Relaxed crystal structures

BiInO2 (Pnma), relaxed in r2SCAN+rVV10:
{"group": "Pnma", "cell": {"a": 5.778, "b": 13.773, "c": 3.341}, "sites": [["Bi", "4c", 0.1664, 0.25, 0.4835], ["In", "4a", 0, 0, 0], ["O", "8d", 0.1666, 0.0779, 0.4984]]}
